Relaxed structures from a DFT study of Ag at the Σ19 (116)[1-10] symmetric tilt grain boundary in bcc Mo

They can include metastable forms and reference structures, such as a clean host or a free molecule. Learned potentials proposed many of the starting structures, and made any amorphous part.

A periodic cell (AgMo108), relaxed in r2SCAN with the first 14 atoms held:
109
Lattice="4.4559 6.867 0 -4.4559 6.867 0 0 0 28.1963" pbc="T T T"
Mo 1.114 2.808 0.49
Mo -1.114 4.983 0.503
Mo 1.114 9.675 0.49
Mo -1.114 11.85 0.503
Mo -3.342 7.111 1.03
Mo 1.114 7.111 1.03
Mo -1.114 2.448 1.872
Mo -1.114 9.315 1.872
Mo -1.114 6.894 26.593
Mo 3.342 6.894 26.593
Mo 1.114 4.845 27.133
Mo 1.114 11.712 27.133
Mo -1.114 2.544 27.307
Mo -1.114 9.411 27.307
Mo 1.112 4.704 2.186
Mo 1.112 11.572 2.186
Mo -1.117 6.808 2.618
Mo 3.339 6.809 2.617
Mo 1.111 2.085 3.301
Mo 1.111 8.952 3.301
Mo -1.118 4.304 3.714
Mo -1.117 11.171 3.714
Mo -3.346 6.455 4.202
Mo 1.109 6.455 4.201
Mo -1.118 1.746 4.777
Mo -1.118 8.613 4.781
Mo 1.108 3.932 5.247
Mo 1.109 10.801 5.249
Mo -1.121 6.105 5.728
Mo 3.337 6.104 5.725
Mo -3.349 8.26 6.275
Mo 1.108 8.261 6.27
Mo -1.121 3.57 6.773
Mo -1.123 10.432 6.77
Mo -3.349 5.739 7.268
Mo 1.106 5.74 7.265
Mo -1.125 7.895 7.808
Mo 3.335 7.899 7.797
Mo 1.104 3.206 8.301
Mo 1.106 10.075 8.3
Mo -1.122 5.381 8.795
Mo 3.334 5.373 8.782
Mo -3.35 7.546 9.308
Mo 1.104 7.551 9.291
Mo -1.124 2.854 9.841
Mo -1.127 9.702 9.832
Mo 1.099 5.029 10.278
Mo 1.102 11.888 10.284
Mo 3.328 7.193 10.835
Mo -1.122 7.187 10.869
Mo 1.097 2.47 11.366
Mo 1.109 9.329 11.363
Mo -1.134 4.71 11.817
Mo -1.123 11.535 11.777
Mo 1.202 6.874 12.258
Mo -3.46 6.863 12.362
Mo -1.137 2.081 12.973
Mo -1.127 8.866 12.964
Mo 1.146 4.315 13.184
Mo 1.067 11.179 13.204
Mo 1.065 1.924 14.615
Mo -1.1 4.027 14.612
Ag 0.201 6.45 14.625
Mo -2.317 6.508 14.611
Mo 1.17 8.876 14.633
Mo -1.145 10.852 14.602
Mo 3.403 6.577 15.109
Mo 1.175 4.354 16.047
Mo 1.076 11.206 16.038
Mo -1.118 2.15 16.33
Mo -1.11 8.901 16.302
Mo -3.421 6.905 16.902
Mo 1.216 6.919 16.986
Mo -1.107 4.777 17.424
Mo -1.105 11.579 17.466
Mo 1.122 2.539 17.894
Mo 1.121 9.398 17.9
Mo -1.11 7.252 18.399
Mo 3.35 7.255 18.401
Mo 1.121 5.093 18.971
Mo 1.118 11.946 18.969
Mo -1.105 2.925 19.416
Mo -1.109 9.77 19.425
Mo -3.333 7.615 19.945
Mo 1.123 7.619 19.959
Mo 3.351 5.447 20.454
Mo -1.105 5.453 20.451
Mo 1.12 3.288 20.961
Mo 1.122 10.156 20.963
Mo -1.109 7.976 21.444
Mo 3.351 7.977 21.445
Mo -3.333 5.828 22
Mo 1.119 5.828 22.002
Mo -1.108 3.654 22.478
Mo -1.108 10.518 22.48
Mo -3.338 8.352 22.979
Mo 1.12 8.352 22.983
Mo -1.11 6.186 23.501
Mo 3.347 6.186 23.503
Mo 1.118 4.027 24.023
Mo 1.118 10.895 24.022
Mo -1.11 1.823 24.448
Mo -1.11 8.69 24.446
Mo -3.338 6.553 25.069
Mo 1.118 6.551 25.07
Mo -1.111 4.418 25.535
Mo -1.11 11.285 25.536
Mo 1.116 2.177 25.947
Mo 1.116 9.044 25.948

A periodic cell (AgMo107), relaxed in r2SCAN with the first 14 atoms held:
108
Lattice="4.4559 6.867 0 -4.4559 6.867 0 0 0 28.1963" pbc="T T T"
Mo 1.114 2.808 0.49
Mo -1.114 4.983 0.503
Mo 1.114 9.675 0.49
Mo -1.114 11.85 0.503
Mo -3.342 7.111 1.03
Mo 1.114 7.111 1.03
Mo -1.114 2.448 1.872
Mo -1.114 9.315 1.872
Mo -1.114 6.894 26.593
Mo 3.342 6.894 26.593
Mo 1.114 4.845 27.133
Mo 1.114 11.712 27.133
Mo -1.114 2.544 27.307
Mo -1.114 9.411 27.307
Mo 1.115 4.703 2.2
Mo 1.115 11.57 2.2
Mo -1.114 6.809 2.637
Mo 3.343 6.808 2.637
Mo 1.115 2.085 3.318
Mo 1.114 8.952 3.318
Mo -1.113 4.301 3.734
Mo -1.114 11.167 3.735
Mo -3.342 6.454 4.226
Mo 1.115 6.454 4.226
Mo -1.113 1.745 4.804
Mo -1.113 8.611 4.803
Mo 1.116 3.931 5.279
Mo 1.115 10.797 5.279
Mo -1.113 6.101 5.763
Mo 3.343 6.101 5.762
Mo -3.34 8.256 6.311
Mo 1.115 8.256 6.311
Mo -1.113 3.566 6.807
Mo -1.113 10.431 6.811
Mo -3.342 5.738 7.308
Mo 1.116 5.737 7.308
Mo -1.112 7.89 7.85
Mo 3.343 7.891 7.852
Mo 1.115 3.201 8.345
Mo 1.117 10.068 8.345
Mo -1.112 5.377 8.84
Mo 3.344 5.372 8.837
Mo -3.341 7.54 9.369
Mo 1.118 7.539 9.369
Mo -1.112 2.844 9.874
Mo -1.111 9.699 9.896
Mo 1.121 5.037 10.332
Mo 1.111 11.905 10.333
Mo -1.111 7.176 10.935
Mo 3.345 7.187 10.936
Mo 1.122 2.447 11.415
Mo 1.111 9.315 11.415
Mo -1.111 4.698 11.833
Mo -1.112 11.555 11.839
Mo -3.332 6.849 12.487
Mo 1.109 6.85 12.488
Mo -1.111 2.088 12.952
Mo -1.113 8.88 13.038
Mo 1.121 4.311 13.222
Mo 1.112 11.176 13.222
Mo 1.09 1.864 14.623
Mo -1.111 4.04 14.586
Mo 1.145 8.732 14.625
Mo -1.111 10.824 14.608
Ag 3.345 6.691 14.685
Mo -1.111 6.6 15.123
Mo 1.11 4.411 15.981
Mo 1.122 11.279 15.98
Mo -1.112 2.169 16.328
Mo -1.11 9.013 16.291
Mo -3.325 6.931 16.779
Mo 1.101 6.931 16.778
Mo -1.112 4.77 17.412
Mo -1.112 11.661 17.398
Mo 1.116 2.563 17.847
Mo 1.116 9.43 17.847
Mo -1.112 7.27 18.327
Mo 3.344 7.287 18.34
Mo 1.119 5.123 18.913
Mo 1.114 11.99 18.913
Mo -1.111 2.942 19.389
Mo -1.112 9.804 19.371
Mo -3.341 7.635 19.883
Mo 1.118 7.635 19.883
Mo -1.112 5.477 20.406
Mo 3.344 5.47 20.414
Mo 1.114 3.307 20.921
Mo 1.117 10.174 20.921
Mo -1.112 7.993 21.404
Mo 3.344 7.995 21.405
Mo -3.342 5.845 21.963
Mo 1.118 5.845 21.963
Mo -1.112 3.669 22.449
Mo -1.112 10.534 22.445
Mo -3.339 8.363 22.946
Mo 1.114 8.364 22.947
Mo -1.112 6.198 23.475
Mo 3.344 6.197 23.476
Mo 1.116 4.037 23.998
Mo 1.115 10.904 23.998
Mo -1.113 1.832 24.427
Mo -1.113 8.7 24.428
Mo -3.341 6.559 25.049
Mo 1.116 6.559 25.049
Mo -1.112 4.423 25.523
Mo -1.113 11.29 25.522
Mo 1.114 2.182 25.931
Mo 1.114 9.049 25.932

A periodic cell (AgMo107), relaxed in r2SCAN with the first 14 atoms held:
108
Lattice="4.4559 6.867 0 -4.4559 6.867 0 0 0 28.1963" pbc="T T T"
Mo 1.114 2.808 0.49
Mo -1.114 4.983 0.503
Mo 1.114 9.675 0.49
Mo -1.114 11.85 0.503
Mo -3.342 7.111 1.03
Mo 1.114 7.111 1.03
Mo -1.114 2.448 1.872
Mo -1.114 9.315 1.872
Mo -1.114 6.894 26.593
Mo 3.342 6.894 26.593
Mo 1.114 4.845 27.133
Mo 1.114 11.712 27.133
Mo -1.114 2.544 27.307
Mo -1.114 9.411 27.307
Mo 1.114 4.695 2.202
Mo 1.113 11.561 2.202
Mo -1.115 6.798 2.635
Mo 3.341 6.798 2.636
Mo 1.113 2.068 3.318
Mo 1.113 8.935 3.319
Mo -1.115 4.283 3.735
Mo -1.116 11.149 3.735
Mo -3.344 6.431 4.229
Mo 1.112 6.432 4.227
Mo -1.114 1.717 4.797
Mo -1.116 8.584 4.797
Mo 1.113 3.897 5.281
Mo 1.112 10.766 5.277
Mo -1.113 6.069 5.758
Mo 3.338 6.068 5.758
Mo -3.344 8.215 6.314
Mo 1.112 8.214 6.317
Mo -1.119 3.526 6.807
Mo -1.113 10.392 6.807
Mo -3.344 5.695 7.313
Mo 1.111 5.686 7.309
Mo -1.112 7.848 7.838
Mo 3.336 7.848 7.837
Mo 1.111 3.144 8.35
Mo 1.111 10.024 8.337
Mo -1.112 5.323 8.825
Mo 3.335 5.323 8.825
Mo -3.343 7.47 9.369
Mo 1.112 7.488 9.373
Mo -1.116 2.771 9.883
Mo -1.115 9.638 9.883
Mo 1.112 4.982 10.338
Mo 1.112 11.832 10.321
Mo -1.131 7.121 10.903
Mo 3.355 7.121 10.903
Mo 1.111 2.342 11.415
Mo 1.113 9.255 11.407
Mo -1.124 4.627 11.802
Mo -1.109 11.492 11.802
Mo -3.344 6.764 12.506
Ag 1.113 6.773 12.832
Mo -1.17 1.936 13.055
Mo -1.063 8.802 13.057
Mo 1.111 4.062 13.168
Mo 1.112 11.113 13.196
Mo 1.113 1.901 14.611
Mo -1.101 4.106 14.559
Mo -1.13 10.975 14.559
Mo 1.112 8.861 14.729
Mo -1.123 6.677 15.178
Mo 3.346 6.678 15.178
Mo 1.113 4.49 15.942
Mo 1.112 11.361 15.951
Mo -1.111 2.231 16.308
Mo -1.12 9.097 16.307
Mo -3.344 6.983 16.757
Mo 1.112 6.997 16.76
Mo -1.108 4.841 17.41
Mo -1.124 11.708 17.41
Mo 1.112 2.623 17.829
Mo 1.112 9.504 17.856
Mo -1.113 7.337 18.342
Mo 3.337 7.336 18.342
Mo -3.343 5.175 18.901
Mo 1.112 5.17 18.903
Mo -1.116 2.987 19.382
Mo -1.113 9.855 19.381
Mo -3.343 7.679 19.871
Mo 1.113 7.68 19.872
Mo -1.114 5.522 20.413
Mo 3.341 5.522 20.413
Mo 1.113 3.346 20.915
Mo 1.113 10.216 20.922
Mo -1.116 8.038 21.412
Mo 3.342 8.038 21.411
Mo -3.342 5.881 21.96
Mo 1.113 5.882 21.96
Mo -1.114 3.704 22.448
Mo -1.116 10.571 22.448
Mo -3.342 8.394 22.942
Mo 1.114 8.395 22.942
Mo -1.114 6.224 23.478
Mo 3.342 6.224 23.478
Mo 1.114 4.06 23.997
Mo 1.114 10.928 23.999
Mo -1.114 1.854 24.429
Mo -1.115 8.721 24.429
Mo -3.342 6.574 25.049
Mo 1.114 6.575 25.049
Mo -1.114 4.438 25.524
Mo -1.114 11.304 25.524
Mo 1.113 2.194 25.929
Mo 1.113 9.062 25.929

A periodic cell (AgMo107), relaxed in r2SCAN with the first 14 atoms held:
108
Lattice="4.4559 6.867 0 -4.4559 6.867 0 0 0 28.1963" pbc="T T T"
Mo 1.114 2.808 0.49
Mo -1.114 4.983 0.503
Mo 1.114 9.675 0.49
Mo -1.114 11.85 0.503
Mo -3.342 7.111 1.03
Mo 1.114 7.111 1.03
Mo -1.114 2.448 1.872
Mo -1.114 9.315 1.872
Mo -1.114 6.894 26.593
Mo 3.342 6.894 26.593
Mo 1.114 4.845 27.133
Mo 1.114 11.712 27.133
Mo -1.114 2.544 27.307
Mo -1.114 9.411 27.307
Mo 1.115 4.701 2.203
Mo 1.115 11.568 2.203
Mo -1.114 6.806 2.643
Mo 3.342 6.805 2.643
Mo 1.115 2.081 3.321
Mo 1.114 8.948 3.321
Mo -1.114 4.293 3.742
Mo -1.114 11.162 3.742
Mo -3.342 6.448 4.233
Mo 1.114 6.448 4.232
Mo -1.113 1.735 4.809
Mo -1.113 8.605 4.81
Mo 1.114 3.922 5.286
Mo 1.115 10.789 5.286
Mo -1.113 6.094 5.768
Mo 3.342 6.091 5.773
Mo -3.341 8.246 6.319
Mo 1.115 8.246 6.319
Mo -1.113 3.553 6.824
Mo -1.113 10.423 6.822
Mo -3.341 5.726 7.315
Mo 1.115 5.726 7.315
Mo -1.113 7.88 7.862
Mo 3.343 7.879 7.869
Mo 1.118 3.189 8.354
Mo 1.111 10.056 8.355
Mo -1.113 5.361 8.832
Mo 3.343 5.361 8.861
Mo -3.343 7.528 9.388
Mo 1.119 7.528 9.388
Mo -1.112 2.818 9.908
Mo -1.113 9.695 9.905
Mo 1.116 5.023 10.341
Mo 1.114 11.89 10.342
Mo -1.112 7.165 10.939
Mo 3.344 7.153 10.975
Mo 1.112 2.436 11.437
Mo 1.119 9.303 11.438
Mo -1.113 4.686 11.803
Mo -1.113 11.524 11.873
Mo -3.33 6.833 12.517
Mo 1.106 6.833 12.518
Mo -1.112 8.851 13.024
Mo -1.113 2.018 13.058
Mo 1.074 4.32 13.216
Mo 1.155 11.189 13.216
Mo 1.16 1.946 14.609
Mo -1.112 4.085 14.583
Mo 1.071 8.815 14.61
Ag -1.113 11.053 14.605
Mo -1.113 6.662 15.132
Mo 3.343 6.81 15.084
Mo 1.043 4.453 15.969
Mo 1.188 11.319 15.969
Mo -1.113 2.194 16.303
Mo -1.113 9.008 16.294
Mo -3.351 6.953 16.708
Mo 1.124 6.953 16.709
Mo -1.113 11.659 17.341
Mo -1.113 4.815 17.432
Mo 1.112 2.59 17.826
Mo 1.116 9.457 17.826
Mo -1.114 7.299 18.322
Mo 3.342 7.293 18.316
Mo 1.119 5.144 18.898
Mo 1.11 12.011 18.898
Mo -1.113 2.956 19.372
Mo -1.114 9.834 19.372
Mo -3.342 7.652 19.849
Mo 1.115 7.652 19.849
Mo -1.114 5.494 20.416
Mo 3.342 5.492 20.383
Mo 1.121 3.323 20.907
Mo 1.108 10.189 20.907
Mo -1.113 8.013 21.397
Mo 3.342 8.013 21.399
Mo -3.343 5.859 21.954
Mo 1.116 5.859 21.954
Mo -1.113 3.682 22.44
Mo -1.114 10.55 22.44
Mo -3.341 8.373 22.932
Mo 1.114 8.374 22.932
Mo -1.113 6.209 23.473
Mo 3.343 6.205 23.466
Mo 1.113 4.046 23.99
Mo 1.116 10.913 23.991
Mo -1.114 1.839 24.425
Mo -1.114 8.71 24.421
Mo -3.341 6.566 25.043
Mo 1.114 6.565 25.043
Mo -1.114 4.428 25.518
Mo -1.113 11.297 25.519
Mo 1.114 2.188 25.925
Mo 1.113 9.053 25.925

A periodic cell (AgMo107), relaxed in r2SCAN with the first 14 atoms held:
108
Lattice="4.4559 6.867 0 -4.4559 6.867 0 0 0 28.1963" pbc="T T T"
Mo 1.114 2.808 0.49
Mo -1.114 4.983 0.503
Mo 1.114 9.675 0.49
Mo -1.114 11.85 0.503
Mo -3.342 7.111 1.03
Mo 1.114 7.111 1.03
Mo -1.114 2.448 1.872
Mo -1.114 9.315 1.872
Mo -1.114 6.894 26.593
Mo 3.342 6.894 26.593
Mo 1.114 4.845 27.133
Mo 1.114 11.712 27.133
Mo -1.114 2.544 27.307
Mo -1.114 9.411 27.307
Mo 1.115 4.671 2.208
Mo 1.115 11.539 2.208
Mo -1.113 6.775 2.63
Mo 3.342 6.774 2.631
Mo 1.113 2.027 3.307
Mo 1.116 8.894 3.307
Mo -1.114 4.238 3.735
Mo -1.114 11.107 3.733
Mo -3.339 6.382 4.224
Mo 1.112 6.381 4.224
Mo -1.113 8.517 4.794
Mo 3.343 8.517 4.789
Mo 1.118 3.826 5.28
Mo 1.112 10.694 5.28
Mo -1.113 5.988 5.747
Mo 3.343 5.993 5.753
Mo -3.336 8.13 6.303
Mo 1.111 8.131 6.303
Mo -1.113 3.425 6.801
Mo -1.113 10.309 6.795
Mo -3.337 5.587 7.3
Mo 1.111 5.587 7.3
Mo -1.112 7.742 7.827
Mo 3.343 7.728 7.82
Mo 1.116 3.026 8.351
Mo 1.115 9.893 8.351
Mo -1.113 5.213 8.791
Mo 3.343 5.207 8.789
Mo -3.353 7.348 9.33
Mo 1.128 7.349 9.329
Mo -1.113 2.584 9.861
Mo -1.112 9.497 9.868
Mo 1.117 4.86 10.309
Mo 1.113 11.728 10.309
Mo 3.343 6.957 10.924
Ag -1.111 6.929 11.178
Mo 1.178 2.056 11.477
Mo 1.053 8.924 11.477
Mo -1.113 4.242 11.663
Mo -1.113 11.331 11.698
Mo -1.113 1.884 13.02
Mo 1.102 4.047 13.038
Mo 1.126 10.914 13.04
Mo -1.114 8.84 13.18
Mo -3.366 6.604 13.599
Mo 1.136 6.604 13.6
Mo -1.113 4.383 14.427
Mo -1.114 11.239 14.437
Mo 1.111 2.114 14.761
Mo 1.118 8.982 14.761
Mo -1.114 6.877 15.201
Mo 3.341 6.865 15.195
Mo 1.106 4.699 15.886
Mo 1.122 11.567 15.886
Mo -1.114 2.473 16.282
Mo -1.114 9.352 16.316
Mo -3.34 7.186 16.794
Mo 1.111 7.186 16.794
Mo -1.115 5.008 17.367
Mo -1.114 11.878 17.366
Mo 1.114 2.815 17.849
Mo 1.113 9.682 17.849
Mo -1.114 7.5 18.324
Mo 3.342 7.5 18.322
Mo -3.342 5.331 18.885
Mo 1.113 5.331 18.885
Mo -1.114 3.141 19.367
Mo -1.114 10.01 19.377
Mo -3.343 7.828 19.886
Mo 1.114 7.829 19.886
Mo -1.114 5.653 20.403
Mo 3.342 5.651 20.402
Mo 1.112 3.474 20.92
Mo 1.115 10.341 20.92
Mo -1.114 8.152 21.402
Mo 3.341 8.152 21.402
Mo -3.342 5.987 21.958
Mo 1.114 5.986 21.958
Mo -1.114 3.8 22.44
Mo -1.114 10.667 22.444
Mo -3.342 8.484 22.943
Mo 1.114 8.483 22.943
Mo -1.114 6.3 23.476
Mo 3.342 6.299 23.476
Mo 1.114 4.13 23.998
Mo 1.114 10.996 23.998
Mo -1.114 1.914 24.422
Mo -1.115 8.781 24.423
Mo -3.342 6.617 25.055
Mo 1.113 6.617 25.056
Mo -1.114 4.471 25.523
Mo -1.114 11.339 25.525
Mo 1.113 2.228 25.928
Mo 1.114 9.095 25.928

A periodic cell (Mo108), relaxed in r2SCAN with the first 14 atoms held:
108
Lattice="4.4559 6.867 0 -4.4559 6.867 0 0 0 28.1963" pbc="T T T"
Mo 1.114 2.808 0.49
Mo -1.114 4.983 0.503
Mo 1.114 9.675 0.49
Mo -1.114 11.85 0.503
Mo -3.342 7.111 1.03
Mo 1.114 7.111 1.03
Mo -1.114 2.448 1.872
Mo -1.114 9.315 1.872
Mo -1.114 6.894 26.593
Mo 3.342 6.894 26.593
Mo 1.114 4.845 27.133
Mo 1.114 11.712 27.133
Mo -1.114 2.544 27.307
Mo -1.114 9.411 27.307
Mo 1.115 4.675 2.21
Mo 1.115 11.542 2.21
Mo -1.113 6.78 2.631
Mo 3.342 6.78 2.631
Mo 1.115 2.037 3.319
Mo 1.115 8.904 3.319
Mo -1.113 4.25 3.737
Mo -1.113 11.117 3.737
Mo -3.341 6.393 4.231
Mo 1.114 6.393 4.231
Mo -1.113 8.535 4.792
Mo 3.343 8.535 4.792
Mo 1.115 3.839 5.288
Mo 1.115 10.706 5.288
Mo -1.113 6.011 5.751
Mo 3.343 6.011 5.751
Mo -3.341 8.144 6.325
Mo 1.115 8.144 6.325
Mo -1.113 3.454 6.805
Mo -1.113 10.321 6.805
Mo -3.341 5.608 7.316
Mo 1.115 5.609 7.316
Mo -1.112 7.766 7.832
Mo 3.343 7.767 7.832
Mo 1.115 3.057 8.364
Mo 1.115 9.924 8.364
Mo -1.113 5.246 8.801
Mo 3.343 5.246 8.801
Mo -3.34 7.373 9.379
Mo 1.116 7.373 9.379
Mo -1.112 2.653 9.877
Mo -1.112 9.52 9.878
Mo 1.116 4.885 10.329
Mo 1.116 11.752 10.329
Mo -1.112 6.996 10.933
Mo 3.344 6.997 10.932
Mo 1.115 2.127 11.452
Mo 1.115 8.994 11.452
Mo -1.112 4.494 11.703
Mo -1.112 11.361 11.704
Mo -1.114 1.873 13.035
Mo -1.114 8.741 13.036
Mo 1.114 4.017 13.058
Mo 1.115 10.884 13.058
Mo -3.343 6.572 13.538
Mo 1.113 6.572 13.537
Mo -1.114 4.32 14.441
Mo -1.114 11.186 14.44
Mo 1.114 2.071 14.75
Mo 1.114 8.938 14.75
Mo -1.115 6.821 15.172
Mo 3.341 6.821 15.172
Mo 1.113 4.653 15.886
Mo 1.114 11.52 15.886
Mo -1.115 2.431 16.286
Mo -1.115 9.298 16.286
Mo -3.343 7.142 16.773
Mo 1.112 7.142 16.773
Mo -1.115 4.972 17.363
Mo -1.115 11.839 17.364
Mo 1.113 2.778 17.84
Mo 1.113 9.645 17.84
Mo -1.115 7.466 18.311
Mo 3.341 7.466 18.311
Mo -3.343 5.299 18.878
Mo 1.113 5.299 18.878
Mo -1.115 3.109 19.363
Mo -1.115 9.976 19.363
Mo -3.343 7.798 19.878
Mo 1.113 7.798 19.878
Mo -1.114 5.624 20.396
Mo 3.341 5.624 20.396
Mo 1.113 3.448 20.914
Mo 1.113 10.315 20.914
Mo -1.114 8.128 21.395
Mo 3.341 8.128 21.395
Mo -3.342 5.965 21.951
Mo 1.114 5.965 21.951
Mo -1.114 3.78 22.436
Mo -1.114 10.647 22.436
Mo -3.342 8.465 22.939
Mo 1.114 8.465 22.939
Mo -1.114 6.284 23.471
Mo 3.342 6.284 23.471
Mo 1.114 4.116 23.995
Mo 1.114 10.983 23.995
Mo -1.115 1.901 24.42
Mo -1.115 8.768 24.42
Mo -3.342 6.608 25.051
Mo 1.113 6.608 25.051
Mo -1.114 4.464 25.52
Mo -1.114 11.331 25.52
Mo 1.114 2.221 25.928
Mo 1.114 9.088 25.928

A periodic cell (AgMo107), relaxed in r2SCAN with the first 14 atoms held:
108
Lattice="4.4559 6.867 0 -4.4559 6.867 0 0 0 28.1963" pbc="T T T"
Mo 1.114 2.808 0.49
Mo -1.114 4.983 0.503
Mo 1.114 9.675 0.49
Mo -1.114 11.85 0.503
Mo -3.342 7.111 1.03
Mo 1.114 7.111 1.03
Mo -1.114 2.448 1.872
Mo -1.114 9.315 1.872
Mo -1.114 6.894 26.593
Mo 3.342 6.894 26.593
Mo 1.114 4.845 27.133
Mo 1.114 11.712 27.133
Mo -1.114 2.544 27.307
Mo -1.114 9.411 27.307
Mo 1.114 4.695 2.203
Mo 1.114 11.56 2.204
Mo -1.115 6.8 2.638
Mo 3.343 6.8 2.639
Mo 1.114 2.073 3.322
Mo 1.114 8.934 3.317
Mo -1.116 4.284 3.739
Mo -1.112 11.151 3.739
Mo -3.342 6.437 4.226
Mo 1.114 6.431 4.234
Mo -1.114 1.719 4.807
Mo -1.113 8.586 4.807
Mo 1.115 3.904 5.282
Mo 1.115 10.77 5.282
Mo -1.111 6.072 5.76
Mo 3.341 6.072 5.76
Mo -3.341 8.222 6.319
Mo 1.115 8.221 6.315
Mo -1.107 3.528 6.816
Mo -1.119 10.396 6.815
Mo -3.341 5.697 7.298
Mo 1.115 5.696 7.332
Mo -1.112 7.851 7.866
Mo 3.342 7.851 7.865
Mo 1.115 3.166 8.346
Mo 1.115 10.02 8.347
Mo -1.109 5.334 8.828
Mo 3.339 5.334 8.829
Mo -3.34 7.489 9.38
Mo 1.116 7.481 9.385
Mo -1.115 2.777 9.896
Mo -1.11 9.644 9.896
Mo 1.115 11.86 10.297
Mo 1.115 4.966 10.39
Mo -1.101 7.122 10.975
Mo 3.333 7.122 10.975
Mo 1.115 2.317 11.404
Mo 1.116 9.242 11.415
Mo -1.199 4.629 11.784
Mo -1.027 11.496 11.785
Mo -3.341 6.812 12.521
Mo 1.115 6.932 12.557
Mo -1.086 2.023 13.063
Ag 1.115 4.325 13.149
Mo -1.14 8.89 13.063
Mo 1.114 11.116 13.178
Mo -1.138 4.174 14.547
Mo -1.087 11.041 14.548
Mo 1.115 1.913 14.619
Mo 1.115 8.827 14.617
Mo -1.144 6.719 15.171
Mo 3.372 6.72 15.17
Mo 1.115 4.517 15.889
Mo 1.115 11.393 15.96
Mo -1.118 2.279 16.284
Mo -1.109 9.145 16.285
Mo 1.114 7.012 16.723
Mo -3.342 7.017 16.757
Mo -1.11 4.869 17.397
Mo -1.117 11.736 17.397
Mo 1.114 2.662 17.816
Mo 1.114 9.52 17.823
Mo -1.109 7.364 18.326
Mo 3.337 7.363 18.326
Mo -3.341 5.195 18.903
Mo 1.114 5.194 18.873
Mo -1.11 3.014 19.369
Mo -1.116 9.881 19.37
Mo -3.341 7.702 19.861
Mo 1.114 7.702 19.853
Mo -1.113 5.542 20.406
Mo 3.342 5.542 20.406
Mo 1.114 3.367 20.903
Mo 1.114 10.232 20.904
Mo -1.114 8.055 21.404
Mo 3.343 8.055 21.403
Mo 1.115 5.896 21.946
Mo -3.342 5.897 21.952
Mo -1.113 3.718 22.439
Mo -1.113 10.585 22.439
Mo -3.341 8.408 22.934
Mo 1.115 8.406 22.934
Mo -1.113 6.236 23.471
Mo 3.342 6.235 23.471
Mo 1.114 4.071 23.988
Mo 1.115 10.936 23.989
Mo -1.113 1.863 24.424
Mo -1.115 8.73 24.424
Mo -3.342 6.581 25.044
Mo 1.115 6.581 25.043
Mo -1.113 4.443 25.521
Mo -1.114 11.31 25.521
Mo 1.114 2.199 25.925
Mo 1.114 9.067 25.925

A slab (AgMo107), relaxed in r2SCAN with the first 14 atoms held:
108
Lattice="4.4559 6.867 0 -4.4559 6.867 0 0 0 39.98" pbc="T T F"
Mo -1.113 6.954 18.646
Mo 3.343 6.954 18.646
Mo 1.115 4.88 19.193
Mo 1.115 11.747 19.193
Mo -1.113 2.616 19.312
Mo -1.113 9.483 19.312
Mo 1.115 2.745 20.704
Mo -1.113 4.949 20.741
Mo 1.115 9.612 20.704
Mo -1.113 11.816 20.741
Mo -3.341 7.062 21.288
Mo 1.115 7.062 21.288
Mo -1.113 2.389 22.086
Mo -1.113 9.256 22.086
Mo -1.113 4.171 6.502
Mo -1.113 11.038 6.502
Mo 1.115 1.927 7
Mo 1.115 8.793 7
Mo -1.113 6.517 7.425
Mo 3.343 6.517 7.425
Mo 1.115 4.427 7.796
Mo 1.115 11.294 7.797
Mo -1.113 2.309 8.277
Mo -1.113 9.175 8.277
Mo -3.341 6.996 8.816
Mo 1.115 6.996 8.816
Mo -1.113 4.836 9.398
Mo -1.113 11.703 9.398
Mo 1.115 2.669 9.898
Mo 1.115 9.536 9.898
Mo -1.113 7.356 10.407
Mo 3.343 7.356 10.407
Mo -3.341 5.185 10.885
Mo 1.115 5.184 10.885
Mo -1.113 3.006 11.396
Mo -1.113 9.873 11.396
Mo -3.341 7.705 11.908
Mo 1.115 7.705 11.908
Mo -1.113 5.544 12.441
Mo 3.343 5.544 12.441
Mo 1.115 3.383 12.954
Mo 1.115 10.25 12.954
Mo -1.113 8.072 13.437
Mo 3.343 8.072 13.437
Mo -3.341 5.914 13.975
Mo 1.115 5.914 13.975
Mo -1.113 3.741 14.47
Mo -1.113 10.608 14.47
Mo -3.341 8.428 14.959
Mo 1.115 8.428 14.959
Mo -1.113 6.263 15.511
Mo 3.343 6.263 15.511
Mo 1.115 4.109 16.024
Mo 1.115 10.976 16.023
Mo -1.113 1.898 16.449
Mo -1.113 8.765 16.449
Mo -3.341 6.626 17.087
Mo 1.115 6.626 17.088
Mo -1.113 4.5 17.547
Mo -1.113 11.367 17.547
Mo 1.115 2.257 17.934
Mo 1.115 9.125 17.934
Mo 1.115 4.634 22.436
Mo 1.115 11.502 22.435
Mo -1.113 6.748 22.872
Mo 3.343 6.748 22.872
Mo 1.115 2.022 23.547
Mo 1.115 8.887 23.539
Mo -1.113 4.237 23.96
Mo -1.113 11.104 23.96
Mo -3.341 6.387 24.462
Mo 1.115 6.384 24.465
Mo -1.114 8.546 25.033
Mo 3.344 8.546 25.033
Mo 1.115 3.863 25.515
Mo 1.115 10.731 25.515
Mo -1.113 6.037 25.999
Mo 3.343 6.037 25.999
Mo -3.341 8.191 26.548
Mo 1.115 8.197 26.53
Mo -1.111 3.504 27.026
Mo -1.115 10.371 27.026
Mo -3.341 5.663 27.544
Mo 1.115 5.67 27.562
Mo -1.117 7.827 28.075
Mo 3.347 7.827 28.075
Mo 1.115 3.132 28.594
Mo 1.115 9.992 28.585
Mo -1.105 5.311 29.084
Mo 3.334 5.311 29.084
Mo -3.341 7.471 29.583
Mo 1.115 7.488 29.551
Mo -1.117 2.788 30.08
Mo -1.109 9.655 30.08
Mo 1.115 11.83 30.592
Mo 1.115 4.973 30.654
Mo -1.094 7.12 31.176
Mo 3.324 7.12 31.176
Mo 1.115 2.39 31.669
Mo 1.115 9.269 31.703
Mo -1.161 4.51 32.15
Mo -1.065 11.377 32.15
Mo -3.341 6.628 32.538
Mo 1.115 6.745 32.484
Mo -1.029 2.144 33.004
Mo -1.197 9.011 33.004
Mo 1.115 11.134 33.476
Ag 1.115 4.126 33.844
